Relaxed surfaces of ScTi2B4C (P63/mmc)

Miller indices refer to the conventional cell with roughly a = 3.1 Å, c = 18.5 Å. A slab's termination, or an adsorbate's site, needn't be the most stable one. Unless it was free, the lattice is the bulk crystal's, which may come from another functional.

A (0001) slab (16 B, 4 C, 4 Sc and 8 Ti atoms), relaxed in r2SCAN:
32
Lattice="3.0762 0 0 0 5.3282 0 0 0 33.4188" pbc="T T F"
Sc 1.538 4.449 7.605
B 0 0.032 9.199
B 1.538 2.655 9.224
B 0 3.518 9.241
B 1.538 0.899 9.255
Ti 0 1.765 10.897
Ti 1.538 4.455 10.884
C 1.538 2.666 12.077
C 0 5.324 12.087
Ti 1.538 0.885 13.258
Ti 0 3.552 13.258
B 0 1.775 14.916
B 1.538 2.662 14.948
B 1.538 4.439 14.914
B 0 5.327 14.95
Sc 1.538 0.887 16.708
Sc 0 3.551 16.711
B 0 1.775 18.504
B 1.538 2.663 18.469
B 1.538 4.439 18.503
B 0 5.326 18.47
Ti 1.538 0.888 20.16
Ti 0 3.549 20.161
C 0 0.002 21.341
C 1.538 2.659 21.331
Ti 0 1.791 22.535
Ti 1.538 4.43 22.522
B 1.538 0.854 24.178
B 1.538 2.696 24.219
B 0 3.563 24.164
B 0 5.319 24.195
Sc 0 1.785 25.814

A (0001) slab (8 B, 2 C, 2 Sc and 4 Ti atoms), relaxed in r2SCAN with the first 7 atoms held:
16
Lattice="3.0762 0 0 -1.5381 2.6641 0 0 0 31.658" pbc="T T F"
C 0 0 12.08
Ti 1.538 0.888 13.26
B 0 0 14.949
B 0 1.776 14.914
Sc 1.538 0.888 16.709
B 0 0 18.47
B 0 1.776 18.505
Sc 0 1.776 7.496
B 0 0 9.197
B 1.538 0.888 9.24
Ti 0 1.776 10.898
Ti 1.538 0.888 20.169
C 0 0 21.331
Ti 0 1.776 22.577
B 0 0 24.122
B 1.538 0.888 24.071

A (10-14) slab (40 B, 10 C, 10 Sc and 20 Ti atoms), relaxed in r2SCAN:
80
Lattice="3.0762 0 0 0 21.3659 0 0 0 26.9981" pbc="T T F"
B 0 13.574 7.602
Ti 1.538 15.217 7.61
Sc 0 11.039 8.037
B 1.538 9.163 8.217
B 1.538 13.079 8.238
B 0 8.696 8.797
C 0 15.983 8.772
C 0 5.397 8.871
Ti 1.538 6.819 8.884
B 0 2.174 9.149
Ti 1.538 3.92 9.133
Sc 0 20.969 9.504
B 1.538 19.076 9.637
B 1.538 1.625 9.69
B 1.538 12.155 9.768
Ti 0 14.047 9.879
Ti 1.538 16.634 10.134
B 0 18.577 10.181
B 0 7.826 10.395
Sc 1.538 9.798 10.512
B 0 11.767 10.563
Ti 0 5.506 11.093
B 1.538 7.355 11.137
B 1.538 0.699 11.247
C 1.538 4.051 11.232
C 1.538 14.725 11.175
Ti 0 2.575 11.391
B 0 17.603 11.752
Sc 1.538 19.643 11.93
B 0 0.221 11.987
B 0 10.882 12.119
Ti 1.538 12.792 12.16
Ti 0 15.306 12.5
B 1.538 17.209 12.535
B 1.538 6.523 12.698
Sc 0 8.491 12.808
B 1.538 10.483 12.912
Ti 1.538 4.179 13.367
B 0 6.05 13.438
C 0 2.711 13.499
C 0 13.394 13.499
Ti 1.538 1.243 13.631
B 0 20.737 13.56
B 1.538 16.304 14.086
Sc 0 18.296 14.19
B 1.538 20.265 14.3
B 1.538 9.578 14.463
Ti 0 11.481 14.498
Ti 1.538 13.995 14.838
B 0 15.906 14.879
B 0 5.2 15.011
Sc 1.538 7.145 15.068
B 0 9.184 15.246
Ti 0 2.847 15.607
C 1.538 1.37 15.766
B 1.538 4.722 15.751
C 1.538 12.062 15.823
B 1.538 19.432 15.862
Ti 0 21.281 15.905
B 0 15.02 16.436
Sc 1.538 16.99 16.486
B 0 18.961 16.603
B 0 8.211 16.817
Ti 1.538 10.153 16.864
Ti 0 12.74 17.119
B 1.538 14.632 17.23
B 1.538 3.796 17.309
B 1.538 7.711 17.361
Sc 0 5.819 17.495
B 0 3.247 17.849
Ti 1.538 1.501 17.865
C 0 0.025 18.127
Ti 1.538 19.968 18.114
C 0 10.804 18.226
B 0 18.092 18.201
B 1.538 13.708 18.76
B 1.538 17.624 18.781
Sc 0 15.748 18.961
Ti 1.538 11.57 19.388
B 0 13.213 19.396

A (10-12) slab (32 B, 8 C, 8 Sc and 16 Ti atoms), relaxed in r2SCAN:
64
Lattice="3.0762 0 0 0 19.27 0 0 0 29.2876" pbc="T T F"
B 0 14.989 7.849
B 1.538 14.823 8.28
Sc 0 12.674 8.629
B 1.538 10.909 9.25
Ti 0 16.108 9.812
B 0 10.611 9.935
B 1.538 14.223 10.019
Ti 1.538 8.827 10.484
C 0 7.438 10.789
C 1.538 17.101 10.797
B 0 14.044 10.89
Sc 1.538 12.103 11.317
Ti 1.538 6.081 11.387
B 0 10.172 11.698
B 0 4.364 11.814
Ti 0 17.907 12.015
Ti 1.538 15.372 12.221
B 1.538 3.958 12.453
B 1.538 9.899 12.538
B 0 13.536 12.608
Sc 0 2 12.784
Ti 0 8.097 12.925
B 1.538 0.017 13.257
C 1.538 6.702 13.388
C 0 16.323 13.366
B 1.538 13.331 13.474
Ti 0 5.306 13.884
Sc 0 11.385 13.878
B 0 19.117 14.088
B 1.538 3.445 14.191
B 1.538 9.473 14.267
Ti 1.538 17.223 14.525
Ti 0 14.688 14.762
B 0 3.168 15.021
B 0 9.196 15.096
B 1.538 12.794 15.2
Sc 1.538 1.255 15.41
Ti 1.538 7.334 15.403
B 0 18.58 15.814
C 0 5.939 15.9
C 1.538 15.588 15.922
B 0 12.624 16.031
Ti 1.538 4.543 16.362
Sc 1.538 10.641 16.504
B 0 2.742 16.75
B 1.538 18.375 16.68
B 0 8.683 16.835
Ti 0 16.538 17.066
Ti 1.538 14.004 17.273
B 1.538 8.277 17.474
B 1.538 2.468 17.59
Ti 0 6.56 17.9
Sc 0 0.538 17.971
B 1.538 17.866 18.398
C 1.538 5.203 18.499
C 0 14.81 18.49
Ti 0 3.813 18.803
B 0 17.687 19.269
B 1.538 2.03 19.353
Ti 1.538 15.802 19.476
B 0 1.731 20.038
Sc 1.538 19.236 20.659
B 0 17.088 21.007
B 1.538 16.921 21.439

A (10-15) slab (40 B, 10 C, 10 Sc and 20 Ti atoms), relaxed in r2SCAN with the first 28 atoms held:
80
Lattice="3.0762 0 0 1.5381 22.8118 0 0 0 25.2261" pbc="T T F"
Ti 3.076 7.596 10.726
C 1.538 9.072 10.694
Ti 3.076 10.549 10.662
B 3.076 16.881 10.841
Sc 1.538 3.24 10.874
B 1.538 12.41 10.907
Ti 1.538 21.696 11.023
B 3.076 5.188 11.182
B 1.538 0.773 11.288
C 1.538 19.701 11.775
B 3.076 15.816 12.263
B 1.538 11.402 12.369
Ti 1.538 17.705 12.528
B 3.076 4.179 12.644
Sc 3.076 13.349 12.677
B 3.076 22.52 12.71
Ti 1.538 8.994 12.825
Ti 1.538 6.04 12.888
C 3.076 7.517 12.857
Sc 3.076 1.684 13.037
B 1.538 15.325 13.004
B 3.076 10.855 13.07
Ti 3.076 20.14 13.186
B 1.538 3.632 13.344
B 1.538 22.03 13.451
C 3.076 18.145 13.938
B 1.538 14.26 14.426
B 3.076 9.846 14.532
C 1.538 22.613 7.653
B 3.076 19.008 8.107
B 1.538 14.513 8.199
Ti 1.538 20.758 8.202
Sc 3.076 16.434 8.253
B 3.076 7.403 8.474
C 3.076 10.658 8.468
B 1.538 2.936 8.565
Sc 3.076 4.834 8.605
Ti 1.538 9.148 8.593
Ti 1.538 12.085 8.616
B 1.538 18.433 8.632
Ti 1.538 0.433 8.72
B 3.076 13.984 8.713
B 1.538 6.802 8.978
B 3.076 2.42 9.071
C 3.076 21.224 9.633
B 1.538 17.338 10.077
B 3.076 12.948 10.214
Ti 3.076 19.228 10.403
B 1.538 5.733 10.46
B 3.076 1.274 10.563
Sc 1.538 14.911 10.551
Ti 3.076 16.144 14.721
B 1.538 2.645 14.811
Sc 1.538 11.774 14.808
B 1.538 20.979 14.901
Ti 3.076 4.491 15.019
C 1.538 5.963 15.01
Ti 3.076 7.454 14.968
Sc 1.538 0.128 15.168
B 3.076 13.796 15.166
B 1.538 9.311 15.253
Ti 1.538 18.607 15.318
B 3.076 2.097 15.499
B 3.076 20.506 15.645
C 1.538 16.566 16.17
B 1.538 8.247 16.732
B 3.076 12.703 16.658
Ti 1.538 14.508 16.739
B 3.076 1.056 16.999
Ti 1.538 2.965 17.095
Ti 1.538 5.898 17.103
Sc 3.076 10.227 17.099
B 1.538 12.159 17.139
B 3.076 19.397 17.065
C 3.076 4.387 17.235
B 3.076 7.644 17.228
B 1.538 0.522 17.517
Ti 3.076 17.175 17.486
Sc 1.538 21.419 17.474
B 1.538 18.838 17.624

A (10-13) slab (40 B, 10 C, 10 Sc and 20 Ti atoms), relaxed in r2SCAN with the first 41 atoms held:
80
Lattice="3.0762 0 0 1.5381 20.1698 0 0 0 29.5499" pbc="T T F"
B 3.076 7.585 11.894
Ti 1.538 5.715 12.054
Ti 3.076 13.104 12.342
B 3.076 17.526 12.316
C 3.076 4.279 12.402
B 1.538 11.202 12.488
Ti 1.538 15.624 12.462
Ti 1.538 2.843 12.75
B 3.076 0.973 12.91
B 3.076 10.882 13.317
Sc 1.538 8.882 13.421
B 3.076 6.913 13.539
C 1.538 13.836 13.625
B 1.538 0.589 13.711
Sc 1.538 18.79 13.829
B 3.076 16.79 13.933
B 1.538 6.529 14.341
Ti 3.076 4.659 14.5
C 1.538 3.223 14.848
Ti 1.538 12.048 14.788
B 1.538 16.47 14.762
B 3.076 10.146 14.934
Ti 3.076 14.568 14.908
Ti 3.076 1.788 15.196
B 3.076 20.087 15.356
B 1.538 9.826 15.763
Sc 3.076 7.826 15.867
B 1.538 5.857 15.985
C 3.076 12.78 16.071
B 1.538 19.703 16.157
Sc 3.076 17.735 16.275
B 1.538 15.735 16.379
B 3.076 5.474 16.787
Ti 1.538 3.603 16.947
Ti 3.076 10.993 17.234
B 3.076 15.414 17.208
C 3.076 2.168 17.294
B 1.538 9.091 17.38
Ti 1.538 13.512 17.354
Ti 1.538 0.732 17.642
B 1.538 19.031 17.802
Ti 3.076 15.081 7.63
B 1.538 13.433 7.737
Sc 1.538 10.932 8.419
B 3.076 12.999 8.423
C 1.538 15.997 8.738
B 3.076 9.061 8.794
B 1.538 8.652 9.415
Ti 3.076 6.767 9.723
C 1.538 5.344 9.883
B 3.076 12.217 10.025
Ti 1.538 14.107 9.956
Ti 3.076 16.645 10.05
Ti 3.076 3.892 10.337
B 1.538 2.153 10.595
B 1.538 11.911 10.855
Sc 3.076 9.943 11.006
B 1.538 7.959 11.1
B 3.076 1.677 11.218
C 3.076 14.908 11.2
Sc 3.076 19.862 11.324
B 1.538 17.835 11.512
B 3.076 8.655 18.029
Sc 1.538 6.803 18.403
B 3.076 4.771 18.475
C 1.538 11.708 18.558
B 3.076 18.666 18.592
Sc 1.538 16.682 18.689
B 3.076 14.698 18.854
B 1.538 4.3 19.098
Ti 3.076 2.565 19.358
Ti 3.076 12.517 19.655
B 1.538 14.416 19.696
C 1.538 1.118 19.811
Ti 1.538 19.87 19.966
B 3.076 18.003 20.273
B 1.538 17.614 20.898
B 1.538 13.606 21.349
Sc 3.076 15.782 21.282
B 3.076 13.387 21.753

A (1 1 -2 12) slab (80 B, 20 C, 20 Sc and 40 Ti atoms), relaxed in r2SCAN:
160
Lattice="5.3282 0 0 0 26.1461 0 0 0 25.217" pbc="T T F"
Ti 0.754 6.367 7.621
Ti 4.575 19.44 7.621
B 1.658 8.529 7.683
B 0.049 8.564 7.666
Sc 0.855 10.986 7.653
B 3.67 21.602 7.683
B 5.279 21.637 7.666
Sc 4.474 24.059 7.653
C 5.231 4.489 7.76
C 0.097 17.562 7.76
B 3.655 0.258 8.04
B 5.294 0.263 8.027
Ti 4.458 2.47 8.034
B 0.034 13.336 8.027
B 1.673 13.331 8.04
Ti 0.87 15.543 8.034
B 2.648 7.413 8.525
B 2.68 20.486 8.525
B 4.399 7.456 8.579
B 0.929 20.529 8.579
Ti 3.572 5.174 8.66
Sc 3.532 9.826 8.705
Ti 1.756 18.247 8.66
Sc 1.797 22.899 8.705
C 2.723 3.253 8.786
C 2.605 16.326 8.786
B 2.637 12.189 8.89
B 4.418 12.218 8.927
B 0.91 25.291 8.927
B 2.691 25.262 8.89
Ti 1.833 1.345 9.026
Ti 3.495 14.418 9.026
Ti 0.924 4.115 9.583
Ti 4.404 17.188 9.583
B 1.751 6.371 9.705
B 3.577 19.444 9.705
B 5.312 6.425 9.769
B 0.016 19.498 9.769
C 0.029 2.222 9.881
Sc 0.869 8.765 9.921
C 5.299 15.295 9.881
Sc 4.459 21.838 9.921
B 1.757 11.116 10.023
B 5.308 11.09 10.005
B 0.02 24.163 10.005
B 3.571 24.189 10.023
Ti 4.442 0.275 10.208
Ti 0.886 13.348 10.208
Ti 3.563 3.04 10.762
B 2.646 5.326 10.846
B 4.425 5.298 10.81
Ti 1.765 16.113 10.762
B 0.903 18.371 10.81
B 2.682 18.399 10.846
Sc 3.532 7.666 10.943
Sc 1.796 20.739 10.943
C 2.665 1.125 10.98
C 2.663 14.198 10.98
B 2.655 9.991 11.077
B 4.425 10.019 11.109
B 0.903 23.092 11.109
B 2.673 23.064 11.077
Ti 3.549 12.274 11.2
Ti 1.779 25.347 11.2
Ti 0.893 1.955 11.826
Ti 4.435 15.028 11.826
B 1.763 4.219 11.9
B 5.325 4.243 11.927
B 0.003 17.316 11.927
B 3.565 17.292 11.9
C 0.007 0.049 12.084
Sc 0.876 6.581 12.071
C 5.322 13.122 12.084
Sc 4.452 19.654 12.071
B 1.769 8.943 12.229
B 5.313 8.919 12.203
B 0.015 21.992 12.203
B 3.559 22.016 12.229
Ti 0.878 11.191 12.305
Ti 4.45 24.264 12.305
Ti 3.542 0.883 12.912
Ti 1.786 13.956 12.912
B 4.433 3.131 12.988
B 2.649 3.156 13.014
B 0.895 16.204 12.988
B 2.679 16.229 13.014
Sc 3.54 5.493 13.146
C 2.671 12.025 13.133
Sc 1.788 18.566 13.146
C 2.657 25.098 13.133
B 2.661 7.831 13.29
B 4.427 7.855 13.317
B 0.901 20.928 13.317
B 2.667 20.904 13.29
Ti 3.557 10.119 13.391
Ti 1.771 23.192 13.391
Ti 4.443 12.873 14.017
Ti 0.885 25.946 14.017
B 1.761 2.055 14.108
B 5.319 2.083 14.14
B 3.567 15.128 14.108
B 0.009 15.156 14.14
C 0.001 10.949 14.237
C 5.327 24.022 14.237
Sc 0.868 4.408 14.274
Sc 4.46 17.481 14.274
B 5.31 6.748 14.371
B 1.761 6.777 14.407
B 0.018 19.821 14.371
B 3.567 19.85 14.407
Ti 0.899 9.034 14.455
Ti 4.429 22.107 14.455
Ti 1.778 11.799 15.009
Ti 3.551 24.872 15.009
B 2.644 0.984 15.212
B 4.421 0.958 15.194
B 0.907 14.031 15.194
B 2.684 14.057 15.212
Sc 3.533 3.309 15.296
C 2.693 9.852 15.336
Sc 1.795 16.382 15.296
C 2.635 22.925 15.336
B 2.648 5.649 15.448
B 2.68 18.722 15.448
B 4.415 5.703 15.512
B 0.913 18.776 15.512
Ti 3.588 7.959 15.634
Ti 1.74 21.032 15.634
Ti 4.497 10.729 16.191
Ti 0.831 23.802 16.191
B 3.575 12.929 16.29
B 0.027 12.959 16.327
B 1.754 26.002 16.29
B 5.301 26.032 16.327
C 0.059 8.821 16.431
C 5.269 21.894 16.431
Sc 0.868 2.248 16.512
Sc 4.461 15.321 16.512
B 1.735 4.618 16.638
Ti 0.908 6.9 16.557
B 3.593 17.692 16.638
Ti 4.42 19.973 16.557
B 5.312 4.661 16.692
B 0.016 17.734 16.692
Ti 1.794 9.604 17.183
B 0.991 11.817 17.177
B 2.63 11.811 17.19
Ti 3.534 22.677 17.183
B 2.698 24.884 17.19
B 4.337 24.89 17.177
B 4.322 3.545 17.534
C 2.567 7.585 17.457
B 1.006 16.618 17.534
C 2.761 20.658 17.457
Sc 3.519 1.088 17.564
B 2.714 3.51 17.551
Ti 3.418 5.707 17.596
Sc 1.809 14.161 17.564
B 2.615 16.583 17.551
Ti 1.91 18.78 17.596

A (10-15) slab (80 B, 20 C, 20 Sc and 40 Ti atoms), relaxed in r2SCAN:
160
Lattice="6.1524 0 0 1.5381 22.8118 0 0 0 25.7136" pbc="T T F"
C 1.537 22.619 7.598
B 3.076 18.991 8.107
B 6.154 18.989 8.105
B 1.538 14.497 8.248
B 4.614 14.498 8.25
Ti 4.615 20.634 8.205
Ti 1.538 20.748 8.187
Sc 3.074 16.402 8.272
Sc 6.154 16.402 8.274
B 1.538 2.911 8.515
B 4.614 2.912 8.514
B 3.076 7.42 8.478
B 6.152 7.422 8.478
C 3.077 10.665 8.523
C 6.152 10.665 8.524
Sc 3.076 4.828 8.566
Sc 6.152 4.839 8.577
Ti 1.538 9.166 8.638
Ti 4.614 9.166 8.638
Ti 1.538 12.083 8.677
Ti 4.614 12.081 8.676
B 1.538 18.42 8.655
B 4.615 18.432 8.674
Ti 1.434 0.462 8.81
Ti 4.718 0.46 8.813
B 3.076 13.971 8.773
B 6.153 13.971 8.774
B 3.076 2.338 8.98
B 6.152 2.412 9.021
B 1.539 6.817 8.952
B 4.614 6.817 8.953
C 3.091 21.221 9.562
C 6.138 21.222 9.563
B 1.538 17.322 10.091
B 4.615 17.324 10.096
B 3.076 12.937 10.279
B 6.152 12.936 10.28
B 1.538 5.737 10.412
B 4.614 5.737 10.412
Ti 3.083 19.208 10.412
Ti 6.145 19.207 10.413
B 3.076 1.245 10.473
B 6.152 1.234 10.478
Sc 1.537 14.892 10.598
Sc 4.616 14.893 10.596
Ti 3.076 7.599 10.748
Ti 6.152 7.599 10.748
C 1.538 9.083 10.736
C 4.615 9.083 10.736
Ti 3.076 10.551 10.746
Ti 6.153 10.55 10.747
Sc 1.544 3.25 10.845
Sc 4.609 3.249 10.845
B 3.075 16.85 10.843
B 6.154 16.849 10.843
B 1.538 12.389 10.969
B 4.614 12.389 10.969
Ti 1.539 21.673 11
Ti 4.614 21.685 10.953
B 3.076 5.185 11.101
B 6.152 5.188 11.105
B 1.54 0.76 11.211
B 4.612 0.76 11.212
C 1.537 19.695 11.78
C 4.615 19.707 11.783
B 3.076 15.803 12.306
B 6.153 15.801 12.308
B 1.538 11.399 12.442
B 4.614 11.399 12.442
Ti 1.538 17.692 12.541
Ti 4.614 17.689 12.546
B 3.076 4.183 12.584
B 6.152 4.179 12.582
Sc 3.076 13.346 12.74
Sc 6.152 13.35 12.745
B 3.075 22.52 12.657
B 6.154 22.52 12.658
Ti 1.539 6.037 12.838
Ti 4.614 6.036 12.838
C 3.076 7.515 12.857
C 6.152 7.519 12.857
Ti 1.538 8.997 12.875
Ti 4.615 8.997 12.875
Sc 3.076 1.684 12.969
Sc 6.152 1.688 12.974
B 3.076 10.854 13.132
B 6.152 10.851 13.129
B 1.54 15.325 13.057
B 4.613 15.326 13.056
Ti 3.077 20.153 13.172
Ti 6.152 20.156 13.167
B 1.538 3.635 13.272
B 4.615 3.634 13.272
B 1.538 22.043 13.407
B 4.614 22.045 13.406
C 6.151 18.138 13.93
C 3.077 18.15 13.934
B 1.536 14.273 14.503
B 4.616 14.274 14.502
B 3.076 9.845 14.608
B 6.152 9.848 14.612
B 1.538 2.645 14.744
B 4.614 2.645 14.745
Ti 3.076 16.172 14.714
Ti 6.152 16.16 14.76
Sc 1.532 11.784 14.868
Sc 4.62 11.784 14.869
B 1.539 20.996 14.871
B 4.613 20.997 14.871
Ti 3.076 4.483 14.967
Ti 6.153 4.483 14.967
C 1.539 5.95 14.978
C 4.614 5.95 14.978
Ti 3.076 7.435 14.966
Ti 6.152 7.435 14.965
Sc 1.539 0.142 15.116
Sc 4.613 0.14 15.118
B 3.076 13.799 15.236
B 6.152 13.789 15.24
B 1.538 9.297 15.301
B 4.615 9.297 15.301
Ti 1.531 18.637 15.302
Ti 4.622 18.639 15.301
B 3.076 2.098 15.434
B 6.152 2.097 15.434
B 3.076 20.523 15.623
B 6.152 20.522 15.618
C 1.523 16.624 16.151
C 4.629 16.624 16.151
B 3.076 12.621 16.693
B 6.152 12.696 16.734
B 1.538 8.217 16.761
B 4.615 8.217 16.761
B 3.076 1.063 16.939
B 6.153 1.063 16.941
Ti 1.642 14.572 16.904
Ti 4.511 14.573 16.9
Ti 1.538 2.951 17.037
Ti 4.614 2.952 17.038
B 6.151 19.413 17.04
Ti 1.538 5.868 17.075
Ti 4.614 5.868 17.075
Sc 3.076 10.194 17.136
Sc 6.153 10.206 17.148
B 3.076 19.425 17.058
C 3.077 4.368 17.19
C 6.152 4.368 17.191
B 3.076 7.612 17.236
B 6.153 7.613 17.235
B 1.538 12.123 17.199
B 4.615 12.122 17.199
Sc 1.54 21.443 17.442
Sc 4.612 21.443 17.439
B 1.538 0.537 17.466
B 4.614 0.535 17.464
Ti 3.076 17.097 17.526
Ti 6.152 17.211 17.509
B 1.539 18.854 17.606
B 4.613 18.857 17.608
C 3.077 15.226 18.115
